Relaxed structures: C2/c Y2GeO5(20-1) on Fd-3m Si(110)

2 cells of Y2GeO5(20-1) on 6 of Si(110), with [010] along [1-1-2]; the film is strained by +4.0% and −2.2% in the plane and −0.3% along its normal. The learned potential PET-MAD placed the film on the substrate, for up to three pairs of terminations. DFT then relaxed up to 6 Å on each side of the interface, with the rest of the substrate held and the rest of the film rigid, and the same atoms of each slab alone.

The strained slab of C2/c Y2GeO5(20-1) alone (20 Ge, 100 O and 40 Y atoms), relaxed in r2SCAN+rVV10:
160
Lattice="3.8403 5.431 0 -15.3612 10.862 0 0 0 30.72" pbc="T T F"
O -4.811 3.876 6.538
O -10.573 12.023 6.539
O 1.777 3.986 7.201
O -7.823 6.701 7.201
O -3.813 9.453 7.538
O -13.414 12.169 7.537
Y 0.077 2.667 7.57
O -2.238 2.894 7.561
Y -5.684 10.813 7.57
O -7.998 11.042 7.559
Y -5.985 5.399 7.71
Ge -0.198 8.262 7.659
Ge -9.798 10.978 7.659
Y -11.746 13.546 7.71
O -4.043 6.591 8.083
O -0.602 6.597 8.102
O -10.202 9.313 8.103
O -9.804 14.738 8.083
O -0.253 0.725 8.625
O -6.013 8.871 8.625
Y -2.337 5.113 8.681
Ge -4.349 8.22 8.653
Ge -13.95 10.936 8.653
Y -8.098 13.26 8.681
Y 1.489 5.465 8.753
Y -8.112 8.18 8.753
O -4.315 3.799 9.158
O -0.274 4.057 9.162
O -10.074 11.946 9.158
O -6.035 12.204 9.162
O -6.614 6.447 9.649
O -12.375 14.594 9.649
O -3.538 8.433 10.182
O -13.139 11.149 10.181
O -2.113 5.626 10.726
O -11.713 8.342 10.726
Y -1.382 7.901 10.931
Y -10.983 10.617 10.931
O 0.809 5.989 10.972
O -8.791 8.705 10.972
Ge -6.413 6.091 11.325
Ge -12.173 14.238 11.325
Y -0.353 4.111 11.379
Y -6.113 12.257 11.379
O -0.66 1.915 11.598
O -6.421 10.061 11.598
O -5.492 4.639 11.705
O -11.252 12.786 11.705
O -3.296 3.035 12.019
O 1.595 3.16 11.999
O -8.005 5.876 11.999
O -9.056 11.182 12.019
Ge -2.272 1.613 12.18
Y -4.421 9.071 12.19
Ge -8.033 9.76 12.18
Y -14.022 11.787 12.19
O -5.61 7.21 12.415
O -11.371 15.357 12.415
Y -3.455 5.322 12.518
Y -9.215 13.469 12.518
O -2.685 7.541 12.711
O -12.286 10.257 12.711
O -1.361 4.578 13.302
O -7.122 12.724 13.302
O 1.727 6.433 13.798
O -7.873 9.149 13.798
O -4.588 8.903 14.385
O -14.189 11.619 14.385
Y 3.155 4.724 14.573
Y -6.446 7.44 14.573
O -3.971 6.029 14.671
O -9.731 14.175 14.671
Ge -0.728 4.606 14.918
Ge -10.328 7.322 14.918
Y -2.594 7.748 14.904
Y -12.195 10.463 14.904
O -4.417 3.317 15.082
O 0.945 4.113 15.127
O -8.656 6.828 15.127
O -10.177 11.463 15.082
O -6.375 5.382 15.587
O -1.014 6.179 15.634
O -10.615 8.895 15.634
O -12.135 13.529 15.587
Ge -4.702 4.891 15.797
Y 1.004 7.183 15.812
Y -8.597 9.898 15.812
Ge -10.463 13.037 15.797
O -1.457 3.467 16.045
O -7.218 11.614 16.045
Y 1.015 2.06 16.141
Y -4.746 10.207 16.141
O -0.839 0.596 16.329
O -6.6 8.743 16.329
O -3.321 8.494 16.916
O -12.921 11.21 16.916
O -4.07 4.92 17.414
O -9.831 13.067 17.414
O -2.745 1.955 18.005
O -8.505 10.101 18.005
Y -1.976 4.177 18.197
Y -7.737 12.323 18.197
O 0.184 2.295 18.299
O -5.577 10.441 18.299
Y 2.835 5.864 18.527
Ge -3.156 7.891 18.537
Y -6.765 8.58 18.527
Ge -12.757 10.607 18.537
O -7.023 6.347 18.721
O -12.784 14.494 18.721
O -2.196 6.433 18.789
O -11.796 9.149 18.789
O 0.062 4.862 19.006
O -9.538 7.577 19.006
O -4.774 7.606 19.109
O -14.375 10.322 19.109
Y -5.057 5.403 19.348
Y -10.817 13.55 19.348
Ge 0.985 3.413 19.396
Ge -8.615 6.128 19.396
O -2.394 8.958 19.728
O -11.994 11.674 19.728
Y -0.204 7.016 19.81
Y -9.805 9.731 19.81
O -3.308 3.853 19.989
O -9.068 11.999 19.989
O 1.946 6.488 20.542
O -7.655 9.204 20.542
O 1.184 3.049 21.069
O -4.577 11.196 21.069
O -5.139 5.433 21.559
O -1.092 5.679 21.585
O -10.692 8.395 21.585
O -10.899 13.58 21.559
Y -3.073 4.373 22.033
Y -3.078 9.466 21.962
Y -12.679 12.181 21.962
Y -8.833 12.52 22.033
Ge -1.068 1.273 22.068
O -5.173 8.753 22.064
Ge -6.829 9.42 22.068
O -14.773 11.469 22.064
O -1.371 2.902 22.636
O -0.976 8.325 22.608
O -10.577 11.04 22.608
O -7.132 11.048 22.636
Y 0.559 4.119 23.001
Y -9.041 6.835 23.001
Ge -1.38 6.668 23.078
Y -5.49 6.824 23.148
Ge -10.981 9.384 23.078
Y -11.251 14.971 23.148
O 2.245 5.481 23.198
O -3.181 6.602 23.167
O -7.356 8.196 23.198
O -12.781 9.318 23.167
O -7.206 5.514 23.512
O -12.967 13.66 23.512
O -0.602 5.632 24.203
O -10.203 8.347 24.203
